Relaxed surfaces of CIn5Zr30Bi18 (P-31m)

Miller indices refer to the conventional cell with roughly a = 8.8 Å, c = 17.9 Å. A slab's termination, or an adsorbate's site, needn't be the most stable one. Unless it was free, the lattice is the bulk crystal's, which may come from another functional.

A (10-10) slab (36 Bi, 2 C, 10 In and 60 Zr atoms), relaxed in PBEsol:
108
Lattice="8.7832 0 0 0 17.9203 0 0 0 28.7338" pbc="T T F"
Bi 6.194 7.498 7.448
Bi 2.589 10.422 7.448
Bi 6.223 1.525 7.51
Bi 2.588 4.42 7.499
Bi 6.195 13.5 7.499
Bi 2.56 16.396 7.51
Zr 0.017 3.002 8.239
Zr 8.772 5.972 8.249
Zr 0 8.96 8.217
Zr 0.011 11.949 8.249
Zr 8.767 14.918 8.239
Zr 0 0 8.292
Zr 5.783 4.568 8.268
Zr 2.96 7.453 8.32
Zr 5.824 10.468 8.32
Zr 3 13.353 8.268
Zr 3.354 1.127 8.881
Zr 5.429 16.793 8.881
In 4.41 3.206 10.428
In 4.38 6.012 10.396
In 4.392 8.96 10.367
In 4.404 11.908 10.396
In 4.373 14.715 10.428
C 4.392 0 10.628
Zr 6.473 1.246 10.637
Bi 7.653 4.445 10.637
Zr 1.855 4.515 10.576
Bi 1.036 7.474 10.643
Zr 6.855 7.471 10.566
Zr 1.929 10.449 10.566
Bi 7.747 10.446 10.643
Zr 6.929 13.406 10.576
Bi 1.131 13.475 10.637
Zr 2.31 16.675 10.637
Bi 0.896 1.552 10.681
Bi 7.888 16.369 10.681
Zr 3.417 1.27 12.343
Zr 5.366 16.65 12.343
Zr 3.225 7.48 12.646
Zr 5.558 10.44 12.646
Zr 5.57 4.525 12.733
Zr 3.213 13.395 12.733
Zr 8.751 3.037 13.147
Zr 8.77 5.974 13.136
Zr 0 8.96 13.141
Zr 0.013 11.947 13.136
Zr 0.032 14.883 13.147
Zr 0 0 13.162
Bi 2.698 4.48 13.433
Bi 6.085 13.44 13.433
Bi 6.1 7.471 13.5
Bi 2.684 10.449 13.5
Bi 6.163 1.553 13.642
Bi 2.62 16.368 13.642
Bi 1.772 1.553 15.091
Bi 7.012 16.368 15.091
Bi 1.708 7.471 15.234
Bi 7.075 10.449 15.234
Bi 7.09 4.48 15.3
Bi 1.694 13.44 15.3
Zr 4.392 0 15.572
Zr 4.359 3.037 15.587
Zr 4.378 5.974 15.598
Zr 4.392 8.96 15.593
Zr 4.405 11.947 15.598
Zr 4.424 14.883 15.587
Zr 1.179 4.525 16.001
Zr 7.604 13.395 16.001
Zr 7.616 7.48 16.087
Zr 1.167 10.44 16.087
Zr 7.809 1.27 16.391
Zr 0.975 16.65 16.391
C 0 0 18.106
Zr 2.081 1.246 18.097
Bi 5.287 1.552 18.053
Bi 3.261 4.445 18.097
Bi 5.428 7.474 18.091
Bi 3.356 10.446 18.091
Bi 5.522 13.475 18.097
Bi 3.496 16.369 18.053
Zr 6.702 16.675 18.097
Zr 6.246 4.515 18.158
Zr 2.463 7.471 18.168
Zr 6.32 10.449 18.168
Zr 2.537 13.406 18.158
In 0.019 3.206 18.306
In 8.771 6.012 18.337
In 0.012 11.908 18.337
In 8.764 14.715 18.306
In 0 8.96 18.366
Zr 7.746 1.127 19.853
Zr 1.037 16.793 19.853
Zr 4.392 0 20.442
Zr 7.351 7.453 20.414
Zr 1.432 10.468 20.414
Zr 4.408 3.002 20.495
Zr 1.392 4.568 20.466
Zr 4.38 5.972 20.485
Zr 4.392 8.96 20.516
Zr 4.403 11.949 20.485
Zr 7.391 13.353 20.466
Zr 4.375 14.918 20.495
Bi 1.832 1.525 21.224
Bi 6.979 4.42 21.234
Bi 1.804 13.5 21.234
Bi 6.952 16.396 21.224
Bi 1.802 7.498 21.286
Bi 6.981 10.422 21.286

A (0001) slab (18 Bi, 1 C, 5 In and 30 Zr atoms), relaxed in PBEsol with the first 27 atoms held:
54
Lattice="8.7832 0 0 -4.3916 7.6065 0 0 0 31.4363" pbc="T T F"
Zr 4.392 2.535 12.083
Zr 0 5.071 12.083
In 0 0 12.186
Bi 3.309 0 13.509
Zr 6.266 0 13.547
Zr 1.259 2.18 13.547
Bi -1.655 2.866 13.509
Bi 2.737 4.74 13.509
Zr -3.133 5.426 13.547
In 0 0 15.028
Zr 4.392 2.535 15.025
Zr 0 5.071 15.025
Zr 2.45 0 16.511
Bi 5.403 0 16.517
Zr -1.225 2.122 16.511
Bi 1.69 2.927 16.517
Bi -2.702 4.679 16.517
Zr 3.166 5.485 16.511
In 0 0 18.009
Zr 4.392 2.535 18.009
Zr 0 5.071 18.009
Bi 3.38 0 19.502
Zr 6.333 0 19.508
Zr 1.225 2.122 19.508
Bi -1.69 2.927 19.502
Bi 2.702 4.679 19.502
Zr -3.166 5.485 19.508
Bi 3.471 0 7.447
Bi -1.735 3.006 7.447
Bi 2.656 4.601 7.447
Zr 6.852 0 8.025
Zr 0.965 1.672 8.025
Zr -3.426 5.934 8.025
Zr 4.392 2.535 8.994
Zr 0 5.071 8.994
C 0 0 9.187
Zr 2.122 0 10.347
Zr -1.061 1.838 10.347
Zr 3.33 5.768 10.347
Bi 5.238 0 10.594
Bi 1.773 3.071 10.594
Bi -2.619 4.536 10.594
Zr 4.392 2.535 20.977
Zr 0 5.071 20.977
In 0 0 21.066
Zr 2.578 0 22.329
Zr -1.289 2.232 22.329
Zr 3.103 5.374 22.329
Bi 5.554 0 22.825
Bi 1.615 2.797 22.825
Bi -2.777 4.81 22.825
Zr 4.392 2.535 23.726
Zr 0 5.071 23.726
In 0 0 24.348

A (10-11) slab (36 Bi, 2 C, 10 In and 60 Zr atoms), relaxed in PBEsol with the first 43 atoms held:
108
Lattice="8.7832 0 0 4.3916 19.4678 0 0 0 29.1544" pbc="T T F"
Zr 3.166 4.726 12.039
Bi 10.438 11.271 11.972
Zr 8.783 6.267 12.243
Zr 4.392 12.713 12.225
Zr 9.812 14.688 12.244
In 8.783 19.383 12.302
Bi 2.702 7.793 12.466
Bi 7.701 1.133 12.819
Zr 1.874 1.169 12.834
Zr 5.617 7.484 13.209
Zr 7.755 16.911 13.188
Bi 7.014 13.873 13.291
In 4.392 2.532 13.412
Zr 8.783 9.013 13.409
Zr 4.392 15.505 13.41
Bi 6.046 10.539 13.698
Bi 1.012 3.902 13.994
Zr 6.842 3.897 13.992
Zr 3.133 10.235 14.314
Bi 10.552 16.725 14.502
In 4.392 5.276 14.577
Zr 8.783 11.722 14.559
Zr 4.392 18.297 14.595
Bi 11.406 13.295 14.653
Zr 5.65 0.317 14.841
Bi 7.771 6.65 15.16
Zr 1.941 6.655 15.163
Bi 2.737 0.013 15.457
Zr 8.783 1.538 15.745
In 4.392 8.02 15.742
Zr 8.783 14.514 15.744
Zr 3.166 3.068 15.945
Bi 6.16 16.147 15.863
Zr 5.42 13.108 15.967
Zr 6.909 9.383 16.321
Bi 9.865 9.419 16.336
Bi 6.082 2.759 16.689
Zr 8.783 4.285 16.911
In 4.392 10.636 16.853
Zr 12.146 15.331 16.91
Zr 8.783 17.307 16.929
Zr 5.617 5.826 17.116
Bi 11.52 18.749 17.182
Bi 1.739 0.093 7.473
Zr 4.288 1.653 7.875
Zr 1.346 3.151 7.966
Bi 7.177 3.251 8.164
Bi 3.305 9.546 8.205
In 8.767 10.802 8.203
Zr 6.275 9.314 8.408
Bi 10.635 18.962 8.781
Zr 4.581 17.506 8.931
Zr 4.42 4.347 8.951
Zr 7.589 6.275 9.063
In 8.606 13.53 9.134
Bi 5.552 12.29 9.25
Zr 9.727 16.112 9.334
Bi 1.721 5.814 9.366
Zr 11.262 12.25 9.439
Zr 8.792 0.811 9.941
Zr 4.455 7.238 9.979
Zr 7.723 18.426 9.958
Zr 9.909 8.773 10.078
Bi 2.754 2.203 10.295
Bi 3.573 15.007 10.337
Zr 5.758 2.032 10.725
Zr 6.865 15.372 10.667
Zr 8.804 3.518 11.042
Bi 7.126 8.537 10.967
Zr 4.399 9.972 11.136
C 8.793 16.538 11.205
Bi 6.119 5.052 11.324
Zr 7.61 11.547 11.264
Zr 10.903 17.673 11.638
Bi 5.279 17.919 11.735
Bi 7.896 12.097 17.418
Zr 11.051 12.339 17.511
Bi 2.66 5.499 17.845
C 4.38 13.474 17.949
Zr 5.565 18.484 17.914
Zr 4.404 0.575 18.043
Zr 8.769 7.025 18.124
Bi 1.676 2.036 18.199
Zr 3.04 8.527 18.426
Zr 6.316 14.63 18.483
Bi 9.599 15.014 18.816
Bi 6.043 8.332 18.861
Zr 7.658 1.748 19.042
Zr 4.36 3.332 19.161
Zr 8.783 9.737 19.214
Zr 5.462 11.576 19.2
Zr 10.694 17.782 19.724
Bi 7.082 4.729 19.753
Zr 3.432 13.883 19.816
Bi 7.631 17.742 19.919
In 4.568 16.437 20.009
Zr 1.206 4.288 20.161
Zr 4.386 6.191 20.202
Zr 8.599 12.511 20.221
Bi 2.544 11.047 20.374
Zr 2.501 1.259 20.786
In 4.388 19.1 20.9
Bi 5.522 1.067 21.005
Bi 10.412 7.327 20.983
Zr 7.458 7.391 21.204
Zr 4.516 8.895 21.274
Bi 7.061 10.448 21.684
In 8.793 2.384 22.012

A (10-12) slab (36 Bi, 2 C, 10 In and 60 Zr atoms), relaxed in PBEsol:
108
Lattice="8.7832 0 0 0 23.5068 0 0 0 26.6243" pbc="T T F"
Bi 3.368 3.239 7.522
Bi 2.871 11.072 7.681
In 0.153 4.623 7.831
In 4.1 16.129 7.916
Zr 6.278 3.598 7.958
Zr 7.285 7.073 8.035
Bi 1.754 22.541 7.988
Zr 4.302 8.508 8.604
Zr 4.299 0.549 8.68
Zr 0.191 12.251 8.684
Bi 6.983 9.929 8.848
Zr 5.222 18.723 8.751
Zr 0.157 20.166 8.774
Bi 6.189 21.583 8.987
Zr 1.212 2.077 9.169
Zr 3.1 13.789 9.215
Bi 7.908 17.318 9.253
Bi 6.009 13.597 9.366
Zr 2.391 5.583 9.518
Bi 7.174 1.419 9.57
Bi 5.264 5.764 9.558
Zr 1.297 9.504 9.722
Zr 2.449 17.707 9.786
Zr 3.344 20.787 10.108
In 0.04 6.883 10.293
Zr 4.412 10.759 10.423
Zr 0.038 14.626 10.373
Zr 4.429 2.869 10.477
Zr 8.764 22.444 10.545
C 4.373 18.618 10.711
Zr 7.557 4.322 10.875
Zr 5.408 16.52 10.966
Bi 2.69 0.366 11.147
Bi 1.67 12.149 11.222
Zr 6.32 8.018 11.295
Bi 3.32 7.969 11.405
Zr 7.441 11.686 11.388
Zr 6.536 19.547 11.375
Bi 0.894 19.711 11.575
Zr 5.627 23.402 11.641
Bi 1.655 3.76 11.676
Bi 2.655 15.473 11.734
Zr 4.436 13.031 12.214
Zr 8.755 1.245 12.338
In 8.761 9.115 12.251
Zr 8.759 16.912 12.333
Zr 4.369 5.154 12.367
In 4.477 20.96 12.648
Bi 6.995 14.485 12.782
Zr 3.377 18.362 12.761
Bi 6.135 2.658 13.025
Zr 1.162 6.57 12.975
Zr 2.513 10.207 13.3
Bi 5.497 10.271 13.257
Zr 1.878 22.039 13.324
Bi 7.678 21.974 13.367
Zr 3.23 2.169 13.649
Bi 7.04 6.081 13.599
Bi 6.179 17.761 13.842
Zr 1.015 13.884 13.863
In 8.698 11.286 13.976
Zr 0.023 3.585 14.257
Zr 4.42 7.494 14.286
Zr 4.416 15.334 14.292
Zr 8.739 19.215 14.41
In 4.414 23.131 14.374
Bi 2.737 4.978 14.948
Bi 1.736 16.773 14.89
Zr 7.548 8.843 14.984
Bi 3.497 12.535 15.049
Bi 1.071 0.77 15.219
Zr 6.639 12.699 15.249
Zr 5.734 20.56 15.237
Zr 6.855 0.721 15.33
Bi 2.721 20.096 15.402
Bi 1.702 8.373 15.477
Zr 5.618 4.416 15.749
Zr 7.767 15.726 15.658
C 0.018 13.628 15.914
Zr 8.745 5.87 16.147
Zr 4.411 9.802 16.079
Zr 8.763 21.487 16.201
In 4.351 1.855 16.332
Zr 4.353 17.62 16.251
Zr 1.048 11.458 16.516
Zr 1.942 14.539 16.838
Zr 3.095 22.742 16.902
Bi 7.911 2.974 17.066
Zr 2 3.156 17.106
Bi 6.001 7.32 17.054
Bi 7.165 18.648 17.258
Bi 5.267 14.927 17.371
Zr 1.291 18.457 17.409
Zr 3.18 6.662 17.455
Bi 6.986 10.662 17.638
Bi 6.192 22.317 17.776
Zr 0.093 8.19 17.944
Zr 4.234 12.08 17.85
Zr 7.953 13.522 17.873
Zr 4.201 19.995 17.941
Zr 0.09 0.231 18.02
Zr 5.89 1.666 18.59
Bi 2.637 9.705 18.636
Zr 6.896 5.141 18.666
In 0.291 16.116 18.708
In 4.238 4.116 18.793
Bi 1.521 21.173 18.943
Bi 1.023 5.5 19.102
